Relaxed structures: amorphous Al32P23Si23B22 oxide

A learned potential made each cell by melting and quenching, and DFT then relaxed it at 0 K.

A cell of the glass, with its volume free (Al12B8O66P8Si8), relaxed in r2SCAN+rVV10:
102
Lattice="11.0827 0 0 0 11.0827 0 0 0 11.0827" pbc="T T T"
O 5.767 4.373 0.239
O 7.487 9.438 0.231
O 1.686 4.068 0.272
P 6.398 3.037 0.42
O 6.454 6.85 0.444
O 3.014 10.881 0.402
O 7.94 3.042 0.529
P 2.261 9.556 0.581
O 0.776 9.922 0.789
Al 2.499 5.453 0.88
O 10.444 3.112 1.251
Al 5.138 5.764 1.263
O 1.125 6.515 1.353
O 6.558 0.185 1.585
P 6.95 9.792 1.638
O 2.948 8.805 1.741
O 5.881 2.532 1.779
Si 8.974 3.367 1.812
O 5.656 9.042 1.945
O 8.669 4.975 2.149
O 3.624 5.339 2.234
O 6.267 5.481 2.613
O 8.108 9.58 2.572
Si 5.804 1.174 2.696
O 4.223 1.024 2.846
P 0.637 6.688 2.784
O 10.656 7.783 2.837
Si 4.231 8.775 2.826
O 8.549 2.525 3.069
P 7.652 5.678 3.102
O 0.032 5.289 3.205
O 8.077 7.107 3.301
O 4.465 7.363 3.43
Al 9.165 8.45 3.437
B 3.421 0.178 3.58
O 1.759 6.964 3.747
O 3.965 9.992 3.821
O 2.221 0.537 4.016
O 6.609 1.001 4.045
Al 3.34 6.066 4.009
B 10.799 4.862 4.494
O 7.747 5.02 4.487
Al 7.979 1.92 4.607
O 10.763 3.488 4.646
O 2.884 4.472 4.723
O 5.188 4.367 4.932
O 9.484 9.343 4.915
B 3.922 3.783 5.19
O 9.5 1.513 5.442
O 10.447 5.711 5.447
Si 6.666 4.356 5.553
Al 1.705 0.541 5.658
O 7.278 2.928 5.834
O 3.437 6.839 5.75
O 0.549 10.297 5.847
O 3.863 2.587 5.861
P 10.519 2.56 5.886
P 10.419 9.463 6.119
O 0.749 1.905 6.223
O 10.814 8.093 6.589
O 3.112 0.517 6.681
B 4 1.539 6.736
O 6.72 5.335 6.849
Al 10.973 6.415 6.9
O 10.038 3.413 7.049
P 2.828 6.894 7.109
O 1.532 6.07 7.258
O 9.617 10.101 7.308
O 2.457 8.356 7.506
O 5.018 1.556 7.712
O 3.785 6.346 8.164
O 9.931 5.953 8.35
Si 6.584 4.833 8.371
O 5.249 3.967 8.592
Al 9.599 4.114 8.586
Al 2.388 9.456 8.81
O 7.904 4.124 8.895
Si 9.29 9.661 8.858
Si 4.915 2.452 9.05
O 7.681 9.507 8.96
O 9.947 8.188 9.119
O 3.732 10.58 9.07
B 9.422 6.931 9.231
O 1.319 10.809 9.219
O 6.298 6.219 9.282
O 4.899 8.557 9.434
B 4.832 9.898 9.48
Al 4.574 6.88 9.598
O 3.483 2.255 9.723
O 10.65 3.569 9.791
O 9.73 10.741 9.944
Al 2.624 0.808 10.02
O 5.88 10.604 10.01
B 7.003 9.862 10.075
O 8.473 6.656 10.167
O 6.051 2.153 10.288
B 7.12 6.59 10.421
O 2.335 8.645 10.421
Al 0.197 11.054 10.581
O 0.948 1.563 10.854
O 3.86 6.201 11.03
Si 0.429 3.141 11.071

A cell of the glass, with its volume free (Al11B7O63P8Si8), relaxed in r2SCAN+rVV10:
97
Lattice="10.9659 0 0 0 10.9659 0 0 0 10.9659" pbc="T T T"
O 3.137 3.986 0.022
O 6.014 4.124 0.048
P 7.058 3.047 0.23
O 1.055 5.139 0.165
O 8.051 7 0.187
O 7.794 9.494 0.267
O 0.559 0.629 0.473
Al 0.569 6.729 0.523
B 1.927 4.198 0.599
P 7.174 8.155 0.626
Al 4.164 10.615 0.596
O 2.098 7.66 0.822
P 1.833 10.947 0.925
O 5.768 10.697 1.374
O 3.001 0.787 1.503
O 7.599 3.038 1.643
O 1.592 3.367 1.681
O 3.94 9.087 1.892
O 10.695 6.865 2.038
P 2.474 8.514 2.002
O 1.511 9.794 2.042
O 6.726 8.09 2.077
Al 5.695 9.432 2.595
B 0.886 3.414 2.825
Al 7.249 2.581 3.293
O 0.191 4.524 3.265
O 2.334 7.766 3.288
Si 10.594 6.028 3.376
O 8.266 1.168 3.68
O 0.88 2.301 3.671
O 5.574 2.463 3.678
O 8.992 5.93 3.825
O 6.104 9.613 4.244
O 7.722 3.885 4.34
O 0.326 6.753 4.663
Si 4.545 2.226 4.849
O 3.105 2.944 4.77
O 4.227 0.653 4.973
P 8.398 5.077 4.965
Al 2.342 8.067 5.025
O 3.372 9.421 5.033
P 8.621 0.694 5.095
Si 1.612 2.35 5.126
O 9.242 10.264 5.174
B 4.112 10.385 5.487
O 3.143 6.606 5.632
B 10.962 7.729 5.604
O 7.398 5.925 5.749
Si 6.545 9.969 5.734
O 7.212 0.518 5.806
O 9.41 1.772 5.786
O 1.684 0.899 5.927
O 9.473 4.631 5.936
O 9.696 7.923 6.024
O 1.019 8.478 6.049
O 0.858 3.314 6.158
O 5.148 2.768 6.329
B 4.085 6.11 6.27
Al 10.176 3.141 6.54
O 5.106 10.083 6.539
O 7.434 8.925 6.553
Si 9.037 9.216 6.77
O 5.044 5.615 6.897
Al 6.741 5.638 7.333
Si 2.082 0.854 7.521
O 3.071 2.202 7.638
O 9.282 10.589 7.62
P 4.597 2.351 7.728
O 3.068 10.576 7.911
O 7.353 4.142 8.037
O 5.215 1.015 8.07
O 9.621 3.064 8.217
Si 4.645 10.32 8.346
O 0.901 1.102 8.533
O 9.33 8.291 8.472
O 4.831 8.628 8.453
O 6.925 6.857 8.64
O 4.863 3.441 8.715
B 8.559 10.939 8.773
P 8.636 3.995 8.862
O 7.261 10.605 8.93
O 9.245 5.365 9.039
Si 5.458 7.414 9.307
B 10.445 8.507 9.363
O 4.561 6.123 9.543
Al 8.722 6.946 9.507
O 0.217 9.569 9.486
Al 10.933 0.303 9.739
O 9.228 0.616 9.772
O 4.968 10.582 9.993
Al 4.504 4.475 10.116
O 10.493 7.386 10.193
O 8.317 3.456 10.297
Al 6.71 10.87 10.617
O 6.626 1.69 10.74
O 5.839 8.037 10.775
O 2.556 10.169 10.788

A cell of the glass, with its volume free (Al10B8O63P8Si8), relaxed in r2SCAN+rVV10:
97
Lattice="11.0864 0 0 0 11.0864 0 0 0 11.0864" pbc="T T T"
O 1.424 7.442 0.263
Si 1.482 9.064 0.355
O 11.024 9.623 0.607
B 5.735 3.057 0.707
O 5.303 6.219 0.936
O 2.922 2.378 1.001
O 6.973 2.663 0.952
O 8.589 0.504 1.179
B 4.468 5.147 1.338
O 3.124 5.314 1.345
O 2.469 9.688 1.411
O 5.112 3.968 1.522
O 10.405 6.615 1.571
Al 8.227 1.997 1.948
O 9.732 2.914 2.044
O 0.99 3.232 2.242
P 2.391 2.565 2.405
B 10.834 2.769 2.72
B 10.694 6.597 2.858
Al 2.413 10.554 2.873
O 2.198 1.172 2.95
O 3.277 3.393 3.286
O 7.751 1.726 3.617
O 10.551 5.489 3.648
O 0.097 7.773 3.574
O 0.9 10.109 3.674
O 3.919 10.301 3.724
O 6.994 10.549 3.822
O 10.909 2.096 3.982
B 7.732 0.575 4.218
O 3.235 7.917 4.234
O 5.68 8.657 4.447
P 0.292 8.995 4.465
P 4.16 9.019 4.518
B 6.738 9.505 4.625
O 9.885 9.378 4.829
Al 3.433 3.647 5.036
Si 10.603 5.384 5.263
O 8.616 0.343 5.352
P 0.398 2.526 5.351
O 1.872 2.805 5.37
O 4.901 2.948 5.59
O 10.685 3.808 5.707
O 3.23 5.21 5.704
O 7.623 9.149 5.664
O 0.771 6.156 5.85
O 0.973 8.888 5.803
O 9.199 5.893 5.861
P 8.898 10.021 5.867
O 3.971 9.459 6.038
O 5.806 0.415 6.237
O 0.07 1.474 6.378
Si 5.373 1.922 6.702
Si 2.179 5.909 6.672
Al 2.432 8.884 6.792
B 8.986 6.324 7.139
O 2.607 7.301 7.348
O 9.375 9.994 7.28
Al 4.469 10.826 7.287
O 6.654 2.628 7.579
O 9.524 7.41 7.641
O 4.203 1.468 7.728
O 2.666 10.377 7.765
O 9.028 1.947 7.907
O 1.745 4.897 7.855
O 8.153 5.46 7.904
Al 10.765 1.721 8.091
P 7.736 2.28 8.59
Al 9.111 8.769 8.648
O 5.261 9.902 8.557
O 7.371 8.581 8.776
O 0.551 0.479 8.896
O 0.039 3.212 8.875
Si 1.274 4.147 9.169
Si 1.988 10.936 9.166
P 7.986 5.162 9.401
O 7.382 1.187 9.548
O 7.927 3.599 9.478
P 6.176 9.189 9.505
O 2.574 3.401 9.777
O 6.585 5.658 9.795
O 3.8 6.026 9.903
O 1.844 9.526 9.941
O 2.985 0.796 10.032
O 9.268 10.112 10.013
O 5.39 8.016 10.107
O 10.143 8.052 10.106
O 0.89 5.307 10.326
O 9.109 5.649 10.263
Si 5.246 6.448 10.432
Si 3.426 2.268 10.529
O 5.008 2.566 10.669
B 10.161 9.317 10.713
O 6.609 10.032 10.686
Al 7.966 0.056 10.785
Al 10.67 6.497 10.936
Al 2.44 6.037 11.02

A cell of the glass, with its volume free (Al12B8O66P8Si8), relaxed in r2SCAN+rVV10:
102
Lattice="10.8456 0 0 0 10.8456 0 0 0 10.8456" pbc="T T T"
O 7.209 4.538 0.043
O 9.685 9.66 0.122
O 1.404 3.013 0.262
O 4.304 7.184 0.422
Al 1.871 1.465 0.73
O 9.712 7.335 0.691
O 0.691 0.144 0.81
O 6.68 0.014 1.184
B 9.778 8.723 1.213
O 9.556 4.467 1.26
O 2.795 5.303 1.269
O 5.858 2.44 1.465
Al 6.408 4.152 1.513
P 4.034 6.2 1.461
Al 7.096 9.097 1.604
O 5.16 5.255 1.894
P 6.268 1.125 2.124
O 0.183 8.82 2.057
O 8.713 8.833 2.175
O 2.262 1.111 2.429
Al 1.36 10.182 2.436
O 2.907 9.471 2.617
P 9.084 4.783 2.676
O 5.86 8.722 2.675
O 7.612 4.416 2.804
O 4.95 0.633 2.914
O 3.7 6.914 2.893
O 7.369 1.412 3.115
O 9.369 6.189 3.148
Al 10.458 7.571 3.193
Al 4.505 9.572 3.165
O 1.204 6.777 3.417
O 3.45 3.307 3.507
O 9.956 3.825 3.516
Al 3.513 1.594 3.562
P 2.588 6.733 3.951
O 0.741 10.506 4.169
B 3.593 4.23 4.458
O 2.782 5.352 4.581
Al 7.635 1.368 4.841
O 10.471 8.326 4.814
O 2.853 7.813 5.012
O 4.466 9.662 4.984
Si 9.789 3.448 5.091
O 9.163 2.021 5.234
O 7.532 10.513 5.208
P 0.12 9.685 5.267
O 4.025 1.425 5.442
O 4.49 4.11 5.473
O 6.469 2.366 5.615
O 8.763 4.637 5.645
O 0.41 3.59 5.72
B 4.045 8.43 5.66
B 8.45 9.866 5.879
O 9.769 10.376 5.943
O 5.061 7.52 5.96
Si 5.003 2.701 6.07
O 1.107 9.591 6.464
Al 4.37 10.759 6.474
O 8.217 8.75 6.648
O 6.873 5.933 6.665
P 8.255 5.274 6.954
O 9.155 6.586 7.033
O 3.59 9.123 6.968
Si 5.539 6.698 7.24
O 5.999 0.176 7.256
Si 0.741 3.638 7.31
B 8.635 7.773 7.451
O 2.292 3.393 7.562
Si 2.085 8.913 7.57
O 4.791 2.896 7.67
O 1.835 7.355 7.688
O 0.368 5.152 7.786
O 10.555 2.534 7.941
O 4.51 5.721 7.886
O 3.584 0.586 8.061
O 8.215 4.35 8.085
O 8.139 1.196 8.256
Al 3.624 4.315 8.307
P 6.775 0.515 8.51
O 5.987 7.824 8.463
Si 1.191 6.228 8.666
O 8.401 7.88 8.834
O 2.036 9.809 8.938
Si 9.55 1.861 8.992
B 2.81 0.076 9.094
O 7.156 9.98 9.146
Al 4.321 1.928 9.174
O 2.347 5.342 9.375
P 7.058 8.436 9.376
O 5.936 1.256 9.518
O 10.35 0.629 9.645
O 0.386 7.152 9.712
O 3.897 3.475 9.912
O 9.562 5.579 9.927
O 9.096 2.859 10.147
O 3.006 0.859 10.223
B 10.141 6.719 10.437
Si 8.765 4.372 10.619
Al 2.514 4.244 10.777
O 6.92 8.25 10.832
B 10.506 10.687 10.764

A cell of the glass, with its volume free (Al11B7O63P8Si8), relaxed in r2SCAN+rVV10:
97
Lattice="10.8162 0 0 0 10.8162 0 0 0 10.8162" pbc="T T T"
P 8.931 0.709 0.141
O 3.885 5.598 0.322
P 10.687 5.415 0.389
O 2.911 1.117 0.54
Si 6.35 10.179 0.52
Si 2.641 6.607 0.557
O 1.388 5.459 0.68
O 10.16 4.015 0.793
O 7.863 10.723 0.927
O 9.758 1.507 1.145
P 3.257 2.522 1.068
Al 6.149 3.544 1.264
O 9.998 6.432 1.33
O 4.684 2.476 1.586
Si 9.343 2.981 1.83
O 7.771 3.087 1.758
O 2.749 7.47 1.861
O 5.497 10.058 1.862
O 2.246 3.096 2.077
O 5.686 4.851 2.264
B 10.264 6.396 2.788
Al 1.808 4.477 3.246
O 0.456 5.595 3.198
O 1.538 9.332 3.206
O 10.003 3 3.272
P 5.639 9.685 3.382
Si 4.768 4.634 3.543
O 3.305 5.299 3.5
O 9.439 7.156 3.52
Al 2.843 8.148 3.481
O 9.886 9.86 3.489
O 7.034 9.094 3.59
O 4.543 8.695 3.655
O 0.841 0.762 3.884
Al 8.698 8.645 4.032
P 0.505 10.092 4.01
O 5.45 0.182 4.091
O 4.66 3.15 4.127
Al 0.159 2.24 4.461
O 5.674 5.59 4.64
O 1.43 3.523 4.789
Al 4.992 1.667 4.919
O 2.53 7.771 5.138
O 0.55 9.676 5.495
O 6.561 2.107 5.575
O 7.763 4.45 5.6
P 6.509 5.273 5.844
O 8.819 8.682 5.801
O 3.913 1.114 6.144
O 10.447 1.9 6.088
Si 1.899 3.638 6.393
O 7.055 6.64 6.377
B 2.646 7.457 6.428
Al 10.475 8.516 6.473
O 8.048 0.456 6.63
O 3.459 3.851 6.615
P 7.25 1.71 6.839
B 8.458 4.103 6.834
O 2.838 6.123 6.755
O 1.827 1.975 6.876
O 6.361 8.926 6.867
O 5.67 4.667 6.954
B 0.443 1.592 7.093
B 3.199 1.35 7.225
O 0.176 7.074 7.162
Al 8.087 9.637 7.183
O 8.249 2.825 7.278
O 0.876 4.301 7.395
Si 4.065 5.241 7.366
P 6.24 7.534 7.407
O 9.097 5.01 7.492
O 2.629 8.41 7.46
O 4.896 6.916 7.57
O 9.874 9.531 7.834
Al 10.662 5.598 7.942
O 6.262 1.599 7.988
O 0.153 1.034 8.292
O 3.389 1.157 8.517
O 7.006 7.425 8.762
O 3.965 4.856 8.907
O 7.625 9.711 8.934
Si 10.729 10.378 8.901
Si 2.544 8.657 9.057
O 1.246 9.629 9.288
B 7.088 8.64 9.496
Al 6.519 1.962 9.658
O 3.764 9.479 9.706
O 10.451 5.69 9.752
Al 3.783 0.361 9.984
O 8.239 1.585 9.95
O 2.293 7.331 9.963
B 3.778 4.608 10.198
O 9.912 10.546 10.32
O 5.616 0.521 10.415
O 6.1 3.437 10.359
O 3.227 3.38 10.568
O 6.513 8.688 10.735

A cell of the glass, with its volume free (Al12B8O66P8Si8), relaxed in r2SCAN+rVV10:
102
Lattice="11.1822 0 0 0 11.1822 0 0 0 11.1822" pbc="T T T"
O 1.059 2.671 0.012
O 2.359 7.298 0.057
O 7.847 2.877 0.165
O 4.532 6.559 0.285
Al 8.092 9.791 0.425
O 9.826 10.016 0.72
B 3.571 7.345 0.75
O 7.32 0.049 0.891
O 3.081 0.666 1.081
O 5.093 2.235 1.134
P 0.059 10.312 1.066
O 6.908 5.954 1.187
O 2.802 4.284 1.379
O 7.511 8.502 1.386
O 10.105 6.563 1.484
O 0.775 9.095 1.595
O 3.653 8.188 1.813
P 4.167 1.335 1.941
Si 7.044 7.238 2.18
O 0.112 0.216 2.275
Al 6.787 0.37 2.493
O 5.005 0.245 2.57
B 4.515 8.257 2.909
O 3.456 2.198 2.981
P 9.783 6.67 2.966
O 5.667 7.517 2.987
O 7.196 1.949 3.073
Al 2.718 3.795 3.061
O 8.268 6.799 3.206
Al 0.971 8.404 3.204
O 1.018 3.728 3.434
O 6.079 4.127 3.416
O 1.85 6.94 3.527
O 9.945 1.789 3.603
B 6.94 3.107 3.65
O 10.501 7.865 3.568
P 10.949 0.683 3.706
O 10.171 5.378 3.693
O 7.369 10.434 3.708
O 4.17 9.059 3.944
O 1.816 9.612 4.071
O 3.267 5.091 4.169
B 3.118 9.9 4.249
O 1.054 1.149 4.382
Si 0.093 4.44 4.516
O 10.372 10.664 4.492
P 2.326 6.144 4.745
O 3.424 11.113 4.846
O 7.702 3.435 4.874
Al 6.391 4.802 5.039
B 7.27 10.206 4.995
Al 9.167 2.493 5.087
Si 2.378 1.06 5.359
O 1.062 5.472 5.38
O 3.044 2.531 5.467
O 10.444 3.561 5.542
O 6.913 6.321 5.589
O 8.406 9.793 5.749
O 2.913 7 5.834
O 6.128 10.325 5.778
O 9.058 0.998 6.003
O 5.49 1.719 6.028
P 9.614 10.74 5.999
O 5.094 4.302 6.057
Si 4.394 2.922 6.359
Si 5.737 0.323 6.787
O 1.92 0.598 6.844
Al 6.508 7.265 6.907
O 10.528 10.319 7.038
Al 3.33 7.763 7.387
O 5.025 7.8 7.454
O 4.404 0.109 7.737
O 2.606 9.323 7.656
O 6.896 0.457 7.914
O 3.928 2.844 7.879
Si 2.783 10.86 7.857
O 7.838 7.555 7.999
O 2.542 6.902 8.729
B 7.004 1.113 9.091
Al 4.114 1.705 9.108
O 2.713 0.444 9.337
P 7.843 7.596 9.518
O 8.236 1.255 9.628
O 5.844 1.676 9.703
O 6.494 6.935 9.942
P 1.871 6.491 9.993
O 0.378 6.683 10.037
O 7.942 9.033 9.996
O 2.178 4.971 10.132
O 8.926 6.7 10.089
O 3.276 2.548 10.453
O 5.691 4.42 10.548
B 8.656 2.046 10.696
Al 2.042 1.039 10.902
O 10.024 1.993 10.936
Al 10.23 6.022 10.998
Al 6.147 2.853 11.111
B 10.846 3.05 11.094
Si 2.413 3.731 11.146
O 10.552 4.341 11.073
Si 5.935 5.886 11.082
O 0.795 10.997 11.135
